Relaxed structures from a DFT study of the reaction SiH4(g) → SiH3* + H* (dissociative adsorption) at two neighbouring rebonded atoms at a step's foot (bare Ge and bare Ge) on otherwise H-covered Si(001)-2×1 with rebonded SB steps

They can include metastable forms and reference structures, such as a clean host or a free molecule. Learned potentials proposed many of the starting structures, and made any amorphous part.

A slab (Ge2H94Si203), relaxed in r2SCAN+rVV10 with the first 128 atoms held:
299
Lattice="15.3748 0 0 0 30.7495 0 0 0 25" pbc="T T F"
H 1.922 0.789 6
H 5.766 0.789 6
H 9.609 0.789 6
H 13.453 0.789 6
H 1.922 3.055 6
H 5.766 3.055 6
H 9.609 3.055 6
H 13.453 3.055 6
H 1.922 4.633 6
H 5.766 4.633 6
H 9.609 4.633 6
H 13.453 4.633 6
H 1.922 6.899 6
H 5.766 6.899 6
H 9.609 6.899 6
H 13.453 6.899 6
H 1.922 8.476 6
H 5.766 8.476 6
H 9.609 8.476 6
H 13.453 8.476 6
H 1.922 10.742 6
H 5.766 10.742 6
H 9.609 10.742 6
H 13.453 10.742 6
H 1.922 12.32 6
H 5.766 12.32 6
H 9.609 12.32 6
H 13.453 12.32 6
H 1.922 14.586 6
H 5.766 14.586 6
H 9.609 14.586 6
H 13.453 14.586 6
H 1.922 16.164 6
H 5.766 16.164 6
H 9.609 16.164 6
H 13.453 16.164 6
H 1.922 18.43 6
H 5.766 18.43 6
H 9.609 18.43 6
H 13.453 18.43 6
H 1.922 20.007 6
H 5.766 20.007 6
H 9.609 20.007 6
H 13.453 20.007 6
H 1.922 22.273 6
H 5.766 22.273 6
H 9.609 22.273 6
H 13.453 22.273 6
H 1.922 23.851 6
H 5.766 23.851 6
H 9.609 23.851 6
H 13.453 23.851 6
H 1.922 26.117 6
H 5.766 26.117 6
H 9.609 26.117 6
H 13.453 26.117 6
H 1.922 27.695 6
H 5.766 27.695 6
H 9.609 27.695 6
H 13.453 27.695 6
H 1.922 29.961 6
H 5.766 29.961 6
H 9.609 29.961 6
H 13.453 29.961 6
Si 1.922 1.922 6.968
Si 5.766 1.922 6.968
Si 9.609 1.922 6.968
Si 13.453 1.922 6.968
Si 1.922 5.766 6.968
Si 5.766 5.766 6.968
Si 9.609 5.766 6.968
Si 13.453 5.766 6.968
Si 1.922 9.609 6.968
Si 5.766 9.609 6.968
Si 9.609 9.609 6.968
Si 13.453 9.609 6.968
Si 1.922 13.453 6.968
Si 5.766 13.453 6.968
Si 9.609 13.453 6.968
Si 13.453 13.453 6.968
Si 1.922 17.297 6.968
Si 5.766 17.297 6.968
Si 9.609 17.297 6.968
Si 13.453 17.297 6.968
Si 1.922 21.14 6.968
Si 5.766 21.14 6.968
Si 9.609 21.14 6.968
Si 13.453 21.14 6.968
Si 1.922 24.984 6.968
Si 5.766 24.984 6.968
Si 9.609 24.984 6.968
Si 13.453 24.984 6.968
Si 1.922 28.828 6.968
Si 5.766 28.828 6.968
Si 9.609 28.828 6.968
Si 13.453 28.828 6.968
Si 0 1.922 8.327
Si 3.844 1.922 8.327
Si 7.687 1.922 8.327
Si 11.531 1.922 8.327
Si 0 5.766 8.327
Si 3.844 5.766 8.327
Si 7.687 5.766 8.327
Si 11.531 5.766 8.327
Si 0 9.609 8.327
Si 3.844 9.609 8.327
Si 7.687 9.609 8.327
Si 11.531 9.609 8.327
Si 0 13.453 8.327
Si 3.844 13.453 8.327
Si 7.687 13.453 8.327
Si 11.531 13.453 8.327
Si 0 17.297 8.327
Si 3.844 17.297 8.327
Si 7.687 17.297 8.327
Si 11.531 17.297 8.327
Si 0 21.14 8.327
Si 3.844 21.14 8.327
Si 7.687 21.14 8.327
Si 11.531 21.14 8.327
Si 0 24.984 8.327
Si 3.844 24.984 8.327
Si 7.687 24.984 8.327
Si 11.531 24.984 8.327
Si 0 28.828 8.327
Si 3.844 28.828 8.327
Si 7.687 28.828 8.327
Si 11.531 28.828 8.327
Si -0.001 3.844 9.63
Si 3.841 3.843 9.63
Si 7.688 3.843 9.63
Si 11.532 3.844 9.629
Si 3.856 11.525 9.618
Si 7.685 11.527 9.62
Si 11.563 11.527 9.62
Si 15.338 11.527 9.622
Si 3.863 26.911 9.615
Si 7.668 26.911 9.615
Si 11.551 26.911 9.615
Si 15.355 26.911 9.615
Si 3.864 15.382 9.669
Si 7.666 15.38 9.67
Si 11.561 15.382 9.67
Si 15.345 15.38 9.669
Si 3.876 19.219 9.711
Si 7.655 19.219 9.71
Si 11.566 19.22 9.709
Si 15.342 19.219 9.709
Si 3.868 23.057 9.669
Si 7.662 23.057 9.668
Si 11.557 23.057 9.668
Si 15.35 23.057 9.668
Si 3.833 7.713 9.786
Si 7.691 7.715 9.787
Si 11.547 7.712 9.79
Si 15.366 7.717 9.795
Si 3.844 30.719 9.794
Si 7.685 30.719 9.794
Si 11.534 30.719 9.793
Si 15.372 30.719 9.794
Si 1.92 3.843 10.945
Si 5.764 3.836 10.942
Si 9.61 3.841 10.944
Si 13.452 3.846 10.946
Si 1.912 11.496 10.868
Si 9.623 11.507 10.888
Si 1.922 26.94 10.869
Si 9.609 26.941 10.868
Si 5.776 11.587 10.955
Si 13.444 11.564 10.989
Si 1.917 15.38 10.953
Si 9.613 15.386 10.954
Si 1.921 19.218 11.006
Si 9.611 19.225 11.003
Si 1.922 23.056 10.953
Si 9.61 23.06 10.951
Si 5.765 26.857 10.957
Si 13.453 26.858 10.957
Si 5.764 15.439 11.067
Si 13.452 15.416 11.082
Si 5.765 23.011 11.072
Si 13.454 23.011 11.072
Si 5.759 7.747 11.218
Si 9.616 7.748 11.216
Si 1.917 7.757 11.233
Si 5.765 19.222 11.173
Si 13.455 19.22 11.172
Si 1.921 30.679 11.234
Si 5.764 30.655 11.243
Si 9.611 30.677 11.232
Si 13.453 30.66 11.245
Si 13.457 7.8 11.258
Si 1.907 13.392 12.161
Si 9.657 13.41 12.182
Si 1.922 25.043 12.161
Si 9.61 25.046 12.16
Si 5.749 13.483 12.338
Si 1.919 17.268 12.304
Si 9.616 17.279 12.302
Si 1.922 21.168 12.304
Si 9.61 21.174 12.302
Si 5.765 24.968 12.338
Si 13.453 24.968 12.337
Si 1.919 2.009 12.429
Si 5.762 1.997 12.424
Si 9.613 2.006 12.426
Si 13.452 2.004 12.426
Si 1.918 5.677 12.429
Si 5.761 5.672 12.427
Si 9.613 5.677 12.426
Si 13.452 5.693 12.42
Si 13.425 13.464 12.358
Si 1.904 9.847 12.524
Si 5.695 9.833 12.529
Si 9.807 9.812 12.504
Si 1.922 28.588 12.525
Si 9.61 28.589 12.524
Si 13.389 9.879 12.6
Si 5.763 17.278 12.558
Si 13.453 17.274 12.551
Si 5.765 21.168 12.556
Si 13.454 21.167 12.554
Si 5.765 28.557 12.559
Si 13.453 28.559 12.559
Ge 7.774 10.701 13.425
Si 7.758 13.259 13.543
Si 3.843 2.635 13.642
Si 7.686 2.626 13.634
Si 11.533 2.64 13.642
Si 15.371 2.639 13.642
Si 3.84 5.046 13.643
Si 7.687 5.034 13.632
Si 11.536 5.052 13.64
Si 15.368 5.05 13.641
Si 0.048 13.121 13.567
Si 3.769 13.141 13.568
Si 11.471 13.111 13.635
Si 0.062 25.304 13.567
Si 3.781 25.303 13.567
Si 7.75 25.308 13.566
Si 11.469 25.308 13.566
Si -0.002 10.615 13.728
Si 3.794 10.645 13.735
Si 0.023 27.802 13.736
Si 3.819 27.802 13.736
Si 7.711 27.805 13.735
Si 11.508 27.805 13.735
Si 0.113 17.179 13.803
Si 3.725 17.183 13.804
Si 7.807 17.212 13.799
Si 11.421 17.203 13.805
Si 0.115 21.257 13.803
Si 3.728 21.257 13.804
Si 7.804 21.269 13.801
Si 11.417 21.269 13.801
Ge 11.52 10.485 14.165
Si 0.701 15.06 14.896
Si 3.122 15.073 14.904
Si 8.434 15.134 14.926
Si 10.852 15.094 14.895
Si 0.711 23.37 14.9
Si 3.131 23.37 14.901
Si 8.4 23.379 14.901
Si 10.821 23.379 14.9
H -0.001 2.112 15.04
H 3.845 2.109 15.04
H 7.686 2.11 15.036
H 11.53 2.114 15.04
H 7.68 5.536 15.04
H 3.852 5.577 15.04
H 11.524 5.581 15.038
H 15.372 5.575 15.039
Si 0.712 19.218 14.979
Si 3.127 19.22 14.981
Si 8.408 19.241 14.982
Si 10.822 19.237 14.979
H 9.005 7.943 15.08
H 0.052 10.138 15.143
H 3.817 10.14 15.14
H 0.039 28.294 15.146
H 3.804 28.294 15.146
H 7.727 28.297 15.145
H 11.491 28.297 15.145
H 7.986 10.133 15.339
H 6.704 8.183 15.891
Si 8.081 8.722 15.928
H 0.224 15.069 16.312
H 3.612 15.067 16.315
H 7.914 15.104 16.325
H 11.314 15.124 16.317
H 0.227 23.37 16.314
H 3.616 23.37 16.314
H 7.914 23.376 16.313
H 11.306 23.376 16.313
H 0.22 19.22 16.39
H 3.621 19.219 16.391
H 7.909 19.233 16.39
H 11.314 19.236 16.389
H 8.574 8.881 17.313

A slab (Ge2H94Si203), relaxed in r2SCAN+rVV10 with the first 128 atoms held:
299
Lattice="15.3748 0 0 0 30.7495 0 0 0 25" pbc="T T F"
H 1.922 0.789 6
H 5.766 0.789 6
H 9.609 0.789 6
H 13.453 0.789 6
H 1.922 3.055 6
H 5.766 3.055 6
H 9.609 3.055 6
H 13.453 3.055 6
H 1.922 4.633 6
H 5.766 4.633 6
H 9.609 4.633 6
H 13.453 4.633 6
H 1.922 6.899 6
H 5.766 6.899 6
H 9.609 6.899 6
H 13.453 6.899 6
H 1.922 8.476 6
H 5.766 8.476 6
H 9.609 8.476 6
H 13.453 8.476 6
H 1.922 10.742 6
H 5.766 10.742 6
H 9.609 10.742 6
H 13.453 10.742 6
H 1.922 12.32 6
H 5.766 12.32 6
H 9.609 12.32 6
H 13.453 12.32 6
H 1.922 14.586 6
H 5.766 14.586 6
H 9.609 14.586 6
H 13.453 14.586 6
H 1.922 16.164 6
H 5.766 16.164 6
H 9.609 16.164 6
H 13.453 16.164 6
H 1.922 18.43 6
H 5.766 18.43 6
H 9.609 18.43 6
H 13.453 18.43 6
H 1.922 20.007 6
H 5.766 20.007 6
H 9.609 20.007 6
H 13.453 20.007 6
H 1.922 22.273 6
H 5.766 22.273 6
H 9.609 22.273 6
H 13.453 22.273 6
H 1.922 23.851 6
H 5.766 23.851 6
H 9.609 23.851 6
H 13.453 23.851 6
H 1.922 26.117 6
H 5.766 26.117 6
H 9.609 26.117 6
H 13.453 26.117 6
H 1.922 27.695 6
H 5.766 27.695 6
H 9.609 27.695 6
H 13.453 27.695 6
H 1.922 29.961 6
H 5.766 29.961 6
H 9.609 29.961 6
H 13.453 29.961 6
Si 1.922 1.922 6.968
Si 5.766 1.922 6.968
Si 9.609 1.922 6.968
Si 13.453 1.922 6.968
Si 1.922 5.766 6.968
Si 5.766 5.766 6.968
Si 9.609 5.766 6.968
Si 13.453 5.766 6.968
Si 1.922 9.609 6.968
Si 5.766 9.609 6.968
Si 9.609 9.609 6.968
Si 13.453 9.609 6.968
Si 1.922 13.453 6.968
Si 5.766 13.453 6.968
Si 9.609 13.453 6.968
Si 13.453 13.453 6.968
Si 1.922 17.297 6.968
Si 5.766 17.297 6.968
Si 9.609 17.297 6.968
Si 13.453 17.297 6.968
Si 1.922 21.14 6.968
Si 5.766 21.14 6.968
Si 9.609 21.14 6.968
Si 13.453 21.14 6.968
Si 1.922 24.984 6.968
Si 5.766 24.984 6.968
Si 9.609 24.984 6.968
Si 13.453 24.984 6.968
Si 1.922 28.828 6.968
Si 5.766 28.828 6.968
Si 9.609 28.828 6.968
Si 13.453 28.828 6.968
Si 0 1.922 8.327
Si 3.844 1.922 8.327
Si 7.687 1.922 8.327
Si 11.531 1.922 8.327
Si 0 5.766 8.327
Si 3.844 5.766 8.327
Si 7.687 5.766 8.327
Si 11.531 5.766 8.327
Si 0 9.609 8.327
Si 3.844 9.609 8.327
Si 7.687 9.609 8.327
Si 11.531 9.609 8.327
Si 0 13.453 8.327
Si 3.844 13.453 8.327
Si 7.687 13.453 8.327
Si 11.531 13.453 8.327
Si 0 17.297 8.327
Si 3.844 17.297 8.327
Si 7.687 17.297 8.327
Si 11.531 17.297 8.327
Si 0 21.14 8.327
Si 3.844 21.14 8.327
Si 7.687 21.14 8.327
Si 11.531 21.14 8.327
Si 0 24.984 8.327
Si 3.844 24.984 8.327
Si 7.687 24.984 8.327
Si 11.531 24.984 8.327
Si 0 28.828 8.327
Si 3.844 28.828 8.327
Si 7.687 28.828 8.327
Si 11.531 28.828 8.327
Si 0.002 3.843 9.63
Si 3.844 3.844 9.629
Si 7.686 3.843 9.629
Si 11.53 3.843 9.63
Si 3.881 11.528 9.621
Si 7.658 11.526 9.622
Si 11.533 11.527 9.622
Si 15.363 11.524 9.618
Si 3.863 26.911 9.615
Si 7.668 26.911 9.615
Si 11.551 26.911 9.615
Si 15.355 26.911 9.616
Si 3.874 15.38 9.669
Si 7.657 15.382 9.669
Si 11.552 15.381 9.669
Si 15.357 15.382 9.667
Si 3.877 19.219 9.71
Si 7.653 19.219 9.709
Si 11.564 19.219 9.71
Si 15.343 19.219 9.711
Si 3.868 23.057 9.668
Si 7.662 23.057 9.668
Si 11.556 23.057 9.668
Si 15.35 23.057 9.669
Si 0.01 7.713 9.786
Si 3.852 7.716 9.794
Si 7.671 7.713 9.79
Si 11.527 7.716 9.789
Si 3.846 30.719 9.794
Si 7.685 30.719 9.794
Si 11.533 30.719 9.795
Si 15.373 30.719 9.795
Si 1.923 3.843 10.944
Si 5.765 3.845 10.945
Si 9.607 3.84 10.943
Si 13.453 3.837 10.942
Si 1.933 11.497 10.867
Si 9.597 11.503 10.894
Si 1.922 26.94 10.869
Si 9.609 26.942 10.868
Si 5.775 11.564 10.988
Si 13.444 11.587 10.956
Si 1.927 15.38 10.953
Si 9.604 15.387 10.952
Si 1.923 19.219 11.006
Si 9.608 19.224 11.003
Si 1.922 23.056 10.953
Si 9.609 23.06 10.951
Si 5.765 26.858 10.957
Si 13.453 26.858 10.957
Si 5.767 15.415 11.082
Si 13.457 15.441 11.063
Si 5.765 23.011 11.072
Si 13.453 23.011 11.072
Si 9.6 7.747 11.217
Si 13.46 7.748 11.221
Si 1.927 7.756 11.232
Si 5.765 19.219 11.173
Si 13.454 19.223 11.173
Si 1.922 30.679 11.234
Si 5.765 30.66 11.245
Si 9.609 30.68 11.234
Si 13.453 30.658 11.245
Si 5.76 7.797 11.256
Si 1.937 13.393 12.161
Si 9.559 13.412 12.178
Si 1.922 25.043 12.161
Si 9.609 25.046 12.16
Si 13.474 13.487 12.332
Si 1.925 17.269 12.304
Si 9.603 17.278 12.302
Si 1.923 21.168 12.304
Si 9.609 21.174 12.302
Si 5.766 24.968 12.337
Si 13.453 24.968 12.338
Si 1.923 2.009 12.428
Si 5.765 2.004 12.425
Si 9.607 2.009 12.429
Si 13.453 2.001 12.428
Si 1.925 5.677 12.428
Si 5.765 5.691 12.419
Si 9.603 5.676 12.423
Si 13.456 5.673 12.427
Si 5.795 13.463 12.359
Si 1.94 9.847 12.522
Si 9.407 9.805 12.518
Si 13.529 9.834 12.535
Si 1.922 28.588 12.525
Si 9.609 28.59 12.524
Si 5.824 9.876 12.596
Si 5.767 17.273 12.552
Si 13.456 17.278 12.557
Si 5.765 21.167 12.554
Si 13.454 21.168 12.556
Si 5.765 28.559 12.558
Si 13.453 28.558 12.559
Ge 11.444 10.701 13.421
Si 11.464 13.254 13.527
Si 0 2.635 13.642
Si 3.846 2.639 13.641
Si 7.684 2.64 13.641
Si 11.531 2.639 13.64
Si 0.003 5.046 13.642
Si 3.85 5.05 13.64
Si 7.681 5.052 13.639
Si 11.528 5.051 13.636
Si 0.075 13.143 13.567
Si 3.796 13.121 13.567
Si 7.75 13.11 13.636
Si 0.063 25.304 13.567
Si 3.782 25.304 13.567
Si 7.749 25.308 13.566
Si 11.469 25.308 13.566
Si 0.054 10.649 13.736
Si 3.844 10.615 13.727
Si 0.024 27.803 13.736
Si 3.82 27.803 13.736
Si 7.711 27.805 13.735
Si 11.507 27.805 13.735
Si 0.119 17.184 13.804
Si 3.732 17.179 13.803
Si 7.8 17.202 13.806
Si 11.414 17.209 13.799
Si 0.117 21.258 13.804
Si 3.729 21.257 13.803
Si 7.802 21.268 13.802
Si 11.415 21.269 13.801
Ge 7.687 10.482 14.165
Si 0.722 15.074 14.904
Si 3.143 15.06 14.896
Si 8.372 15.091 14.895
Si 10.79 15.125 14.919
Si 0.713 23.371 14.901
Si 3.133 23.37 14.9
Si 8.398 23.378 14.9
Si 10.819 23.378 14.901
H 0 2.11 15.04
H 3.845 2.113 15.039
H 7.686 2.114 15.039
H 11.531 2.118 15.04
H 3.846 5.576 15.038
H 7.687 5.578 15.036
H 11.531 5.58 15.033
H 15.373 5.574 15.039
Si 0.717 19.221 14.981
Si 3.132 19.218 14.979
Si 8.398 19.237 14.979
Si 10.812 19.239 14.982
H 0.038 10.143 15.141
H 3.792 10.138 15.142
H 0.04 28.294 15.146
H 3.804 28.294 15.146
H 7.727 28.297 15.145
H 11.491 28.296 15.145
H 11.129 10.068 15.32
H 0.232 15.068 16.315
H 3.62 15.069 16.313
H 7.913 15.119 16.319
H 11.31 15.084 16.319
H 0.228 23.37 16.314
H 3.617 23.37 16.314
H 7.913 23.376 16.313
H 11.304 23.375 16.314
H 9.914 11.906 16.36
H 0.223 19.219 16.391
H 3.624 19.22 16.39
H 7.906 19.235 16.39
H 11.311 19.232 16.39
Si 10.993 10.923 16.583
H 12.303 11.583 16.771
H 10.691 9.986 17.688

A slab (Ge2H94Si203), relaxed in r2SCAN+rVV10 with the first 128 atoms held:
299
Lattice="15.3748 0 0 0 30.7495 0 0 0 25" pbc="T T F"
H 1.922 0.789 6
H 5.766 0.789 6
H 9.609 0.789 6
H 13.453 0.789 6
H 1.922 3.055 6
H 5.766 3.055 6
H 9.609 3.055 6
H 13.453 3.055 6
H 1.922 4.633 6
H 5.766 4.633 6
H 9.609 4.633 6
H 13.453 4.633 6
H 1.922 6.899 6
H 5.766 6.899 6
H 9.609 6.899 6
H 13.453 6.899 6
H 1.922 8.476 6
H 5.766 8.476 6
H 9.609 8.476 6
H 13.453 8.476 6
H 1.922 10.742 6
H 5.766 10.742 6
H 9.609 10.742 6
H 13.453 10.742 6
H 1.922 12.32 6
H 5.766 12.32 6
H 9.609 12.32 6
H 13.453 12.32 6
H 1.922 14.586 6
H 5.766 14.586 6
H 9.609 14.586 6
H 13.453 14.586 6
H 1.922 16.164 6
H 5.766 16.164 6
H 9.609 16.164 6
H 13.453 16.164 6
H 1.922 18.43 6
H 5.766 18.43 6
H 9.609 18.43 6
H 13.453 18.43 6
H 1.922 20.007 6
H 5.766 20.007 6
H 9.609 20.007 6
H 13.453 20.007 6
H 1.922 22.273 6
H 5.766 22.273 6
H 9.609 22.273 6
H 13.453 22.273 6
H 1.922 23.851 6
H 5.766 23.851 6
H 9.609 23.851 6
H 13.453 23.851 6
H 1.922 26.117 6
H 5.766 26.117 6
H 9.609 26.117 6
H 13.453 26.117 6
H 1.922 27.695 6
H 5.766 27.695 6
H 9.609 27.695 6
H 13.453 27.695 6
H 1.922 29.961 6
H 5.766 29.961 6
H 9.609 29.961 6
H 13.453 29.961 6
Si 1.922 1.922 6.968
Si 5.766 1.922 6.968
Si 9.609 1.922 6.968
Si 13.453 1.922 6.968
Si 1.922 5.766 6.968
Si 5.766 5.766 6.968
Si 9.609 5.766 6.968
Si 13.453 5.766 6.968
Si 1.922 9.609 6.968
Si 5.766 9.609 6.968
Si 9.609 9.609 6.968
Si 13.453 9.609 6.968
Si 1.922 13.453 6.968
Si 5.766 13.453 6.968
Si 9.609 13.453 6.968
Si 13.453 13.453 6.968
Si 1.922 17.297 6.968
Si 5.766 17.297 6.968
Si 9.609 17.297 6.968
Si 13.453 17.297 6.968
Si 1.922 21.14 6.968
Si 5.766 21.14 6.968
Si 9.609 21.14 6.968
Si 13.453 21.14 6.968
Si 1.922 24.984 6.968
Si 5.766 24.984 6.968
Si 9.609 24.984 6.968
Si 13.453 24.984 6.968
Si 1.922 28.828 6.968
Si 5.766 28.828 6.968
Si 9.609 28.828 6.968
Si 13.453 28.828 6.968
Si 0 1.922 8.327
Si 3.844 1.922 8.327
Si 7.687 1.922 8.327
Si 11.531 1.922 8.327
Si 0 5.766 8.327
Si 3.844 5.766 8.327
Si 7.687 5.766 8.327
Si 11.531 5.766 8.327
Si 0 9.609 8.327
Si 3.844 9.609 8.327
Si 7.687 9.609 8.327
Si 11.531 9.609 8.327
Si 0 13.453 8.327
Si 3.844 13.453 8.327
Si 7.687 13.453 8.327
Si 11.531 13.453 8.327
Si 0 17.297 8.327
Si 3.844 17.297 8.327
Si 7.687 17.297 8.327
Si 11.531 17.297 8.327
Si 0 21.14 8.327
Si 3.844 21.14 8.327
Si 7.687 21.14 8.327
Si 11.531 21.14 8.327
Si 0 24.984 8.327
Si 3.844 24.984 8.327
Si 7.687 24.984 8.327
Si 11.531 24.984 8.327
Si 0 28.828 8.327
Si 3.844 28.828 8.327
Si 7.687 28.828 8.327
Si 11.531 28.828 8.327
Si 0 3.843 9.63
Si 3.843 3.843 9.63
Si 7.688 3.843 9.63
Si 11.531 3.843 9.63
Si 3.866 11.528 9.615
Si 7.674 11.525 9.625
Si 11.545 11.525 9.625
Si 15.353 11.528 9.616
Si 3.863 26.911 9.615
Si 7.668 26.911 9.615
Si 11.551 26.911 9.615
Si 15.355 26.911 9.615
Si 3.868 15.381 9.668
Si 7.662 15.381 9.67
Si 11.557 15.381 9.67
Si 15.351 15.381 9.668
Si 3.876 19.219 9.71
Si 7.654 19.219 9.71
Si 11.565 19.219 9.71
Si 15.342 19.219 9.71
Si 3.868 23.057 9.668
Si 7.662 23.057 9.668
Si 11.556 23.057 9.668
Si 15.35 23.057 9.668
Si 0.002 7.714 9.789
Si 3.842 7.714 9.789
Si 7.683 7.715 9.791
Si 11.536 7.715 9.791
Si 3.845 30.719 9.794
Si 7.685 30.719 9.794
Si 11.533 30.719 9.794
Si 15.373 30.719 9.794
Si 1.922 3.842 10.944
Si 5.765 3.84 10.944
Si 9.609 3.84 10.945
Si 13.453 3.841 10.944
Si 1.922 11.497 10.865
Si 9.61 11.5 10.901
Si 1.922 26.94 10.869
Si 9.609 26.942 10.868
Si 5.771 11.58 10.963
Si 13.448 11.58 10.963
Si 1.922 15.381 10.953
Si 9.61 15.389 10.954
Si 1.922 19.219 11.006
Si 9.609 19.225 11.003
Si 1.922 23.056 10.953
Si 9.609 23.06 10.951
Si 5.765 26.858 10.957
Si 13.453 26.858 10.957
Si 5.763 15.431 11.073
Si 13.455 15.431 11.073
Si 5.765 23.011 11.072
Si 13.453 23.011 11.072
Si 9.609 7.74 11.225
Si 1.922 7.754 11.232
Si 5.758 7.766 11.236
Si 13.46 7.767 11.236
Si 5.765 19.221 11.173
Si 13.454 19.222 11.173
Si 1.922 30.678 11.234
Si 5.765 30.658 11.244
Si 9.609 30.678 11.233
Si 13.453 30.658 11.244
Si 1.922 13.392 12.159
Si 9.609 13.411 12.178
Si 1.922 25.043 12.161
Si 9.609 25.046 12.16
Si 5.761 13.475 12.342
Si 13.458 13.475 12.342
Si 1.922 17.269 12.304
Si 9.609 17.28 12.303
Si 1.922 21.168 12.304
Si 9.609 21.174 12.302
Si 5.765 24.968 12.338
Si 13.453 24.968 12.338
Si 1.922 2.008 12.428
Si 5.764 2 12.425
Si 9.61 2.006 12.429
Si 13.453 2.001 12.426
Si 1.922 5.676 12.429
Si 5.764 5.679 12.426
Si 9.609 5.671 12.433
Si 13.454 5.68 12.426
Si 1.922 9.846 12.517
Si 9.609 9.805 12.52
Si 5.73 9.856 12.541
Si 13.489 9.856 12.542
Si 1.922 28.588 12.525
Si 9.609 28.59 12.524
Si 5.764 17.277 12.555
Si 13.455 17.277 12.555
Si 5.765 21.168 12.555
Si 13.453 21.168 12.555
Si 5.765 28.558 12.559
Si 13.453 28.558 12.559
Si -0.001 2.636 13.642
Si 3.845 2.635 13.642
Si 7.685 2.633 13.64
Si 11.533 2.635 13.642
Si -0.001 5.047 13.642
Si 3.844 5.046 13.642
Si 7.683 5.043 13.642
Si 11.534 5.046 13.644
Si 0.066 13.13 13.569
Si 3.778 13.129 13.569
Si 7.746 13.195 13.575
Si 11.472 13.197 13.576
Si 0.062 25.304 13.567
Si 3.781 25.304 13.567
Si 7.75 25.308 13.566
Si 11.469 25.308 13.566
Si 0.035 10.628 13.729
Si 3.809 10.628 13.73
Si 0.024 27.802 13.736
Si 3.82 27.802 13.736
Si 7.711 27.805 13.735
Si 11.507 27.805 13.735
Ge 7.695 10.621 13.759
Ge 11.523 10.621 13.762
Si 0.116 17.181 13.805
Si 3.728 17.181 13.804
Si 7.802 17.206 13.803
Si 11.416 17.207 13.803
Si 0.116 21.257 13.804
Si 3.728 21.257 13.804
Si 7.803 21.269 13.802
Si 11.416 21.269 13.802
H 9.549 7.846 14.923
Si 0.712 15.066 14.901
Si 3.132 15.066 14.901
Si 8.399 15.112 14.913
Si 10.819 15.113 14.913
Si 0.712 23.37 14.901
Si 3.132 23.37 14.901
Si 8.399 23.379 14.901
Si 10.819 23.379 14.901
H 0 2.109 15.039
H 3.844 2.109 15.039
H 7.685 2.107 15.038
H 11.533 2.109 15.039
H -0.001 5.573 15.04
H 3.844 5.573 15.04
H 7.681 5.562 15.043
H 11.536 5.57 15.042
Si 0.715 19.219 14.981
Si 3.129 19.219 14.981
Si 8.402 19.239 14.981
Si 10.816 19.239 14.981
H 0.047 10.133 15.137
H 3.798 10.133 15.138
H 0.039 28.294 15.146
H 3.804 28.294 15.146
H 7.727 28.296 15.145
H 11.491 28.296 15.145
H 9.623 9.916 16.175
Si 9.338 8.46 16.258
H 0.227 15.066 16.314
H 3.616 15.067 16.314
H 7.907 15.11 16.324
H 11.311 15.111 16.324
H 0.227 23.37 16.314
H 3.616 23.37 16.314
H 7.913 23.375 16.313
H 11.305 23.376 16.313
H 0.221 19.22 16.391
H 3.623 19.219 16.391
H 7.906 19.234 16.39
H 11.312 19.234 16.39
H 7.939 8.236 16.693
H 10.263 7.831 17.232
